Relaxed structures: Fr2PtCl6

In Fr2PtCl6, one Cl atom in 24 was replaced by S or Se. All runs used one cell of 36 atoms, in which the atoms and the lattice relaxed.

Fr2PtCl6 (Fm-3m), relaxed in r2SCAN (VASP):
{"group": "Fm-3m", "cell": {"a": 10.489}, "sites": [["Cl", "24e", 0, 0, 0.2231], ["Fr", "8c", 0.25, 0.25, 0.25], ["Pt", "4a", 0, 0, 0]]}

Fr2PtCl6 (Fm-3m), relaxed in PBEsol (VASP):
{"group": "Fm-3m", "cell": {"a": 10.356}, "sites": [["Cl", "24e", 0, 0, 0.2244], ["Fr", "8c", 0.25, 0.25, 0.25], ["Pt", "4a", 0, 0, 0]]}

S substituting for Cl in Fr2PtCl6 (Fm-3m), 1 in 24, spin-polarized, relaxed in r2SCAN (VASP):
{"group": "P4mm", "cell": {"a": 10.502, "c": 10.474}, "sites": [["Cl", "1a", 0, 0, 0.2245], ["Cl", "1a", 0, 0, 0.7776], ["Cl", "1b", 0.5, 0.5, 0.2258], ["Cl", "2c", 0, 0.5, 0.2775], ["Cl", "2c", 0, 0.5, 0.7243], ["Cl", "4e", 0, 0.2229, 0.0013], ["Cl", "4e", 0, 0.2772, 0.5002], ["Cl", "4f", 0.2229, 0.5, 0.5013], ["Cl", "4f", 0.2766, 0.5, 0.9961], ["Fr", "4d", 0.2476, 0.2476, 0.7496], ["Fr", "4d", 0.2519, 0.2519, 0.25], ["Pt", "1a", 0, 0, 0.0013], ["Pt", "1b", 0.5, 0.5, 0.9941], ["Pt", "2c", 0, 0.5, 0.5009], ["S", "1b", 0.5, 0.5, 0.7773]]}

Se substituting for Cl in Fr2PtCl6 (Fm-3m), 1 in 24, spin-polarized, relaxed in r2SCAN (VASP):
{"group": "P4mm", "cell": {"a": 10.548, "c": 10.414}, "sites": [["Cl", "1a", 0, 0, 0.2281], ["Cl", "1a", 0, 0, 0.7788], ["Cl", "1b", 0.5, 0.5, 0.2265], ["Cl", "2c", 0, 0.5, 0.2768], ["Cl", "2c", 0, 0.5, 0.7261], ["Cl", "4e", 0, 0.2219, 0.0039], ["Cl", "4e", 0, 0.2781, 0.5002], ["Cl", "4f", 0.222, 0.5, 0.5026], ["Cl", "4f", 0.2778, 0.5, 0.9932], ["Fr", "4d", 0.2447, 0.2447, 0.7503], ["Fr", "4d", 0.2532, 0.2532, 0.2501], ["Pt", "1a", 0, 0, 0.004], ["Pt", "1b", 0.5, 0.5, 0.9922], ["Pt", "2c", 0, 0.5, 0.5015], ["Se", "1b", 0.5, 0.5, 0.7603]]}

Se substituting for Cl in Fr2PtCl6 (Fm-3m), 1 in 24, spin-polarized, relaxed in PBEsol (VASP):
{"group": "P4mm", "cell": {"a": 10.401, "c": 10.272}, "sites": [["Cl", "1a", 0, 0, 0.2293], ["Cl", "1a", 0, 0, 0.7771], ["Cl", "1b", 0.5, 0.5, 0.2259], ["Cl", "2c", 0, 0.5, 0.2761], ["Cl", "2c", 0, 0.5, 0.7284], ["Cl", "4e", 0, 0.2233, 0.0035], ["Cl", "4e", 0, 0.2767, 0.5008], ["Cl", "4f", 0.2236, 0.5, 0.5035], ["Cl", "4f", 0.2762, 0.5, 0.9924], ["Fr", "4d", 0.2449, 0.2449, 0.7504], ["Fr", "4d", 0.2532, 0.2532, 0.2501], ["Pt", "1a", 0, 0, 0.0036], ["Pt", "1b", 0.5, 0.5, 0.9911], ["Pt", "2c", 0, 0.5, 0.5023], ["Se", "1b", 0.5, 0.5, 0.7565]]}
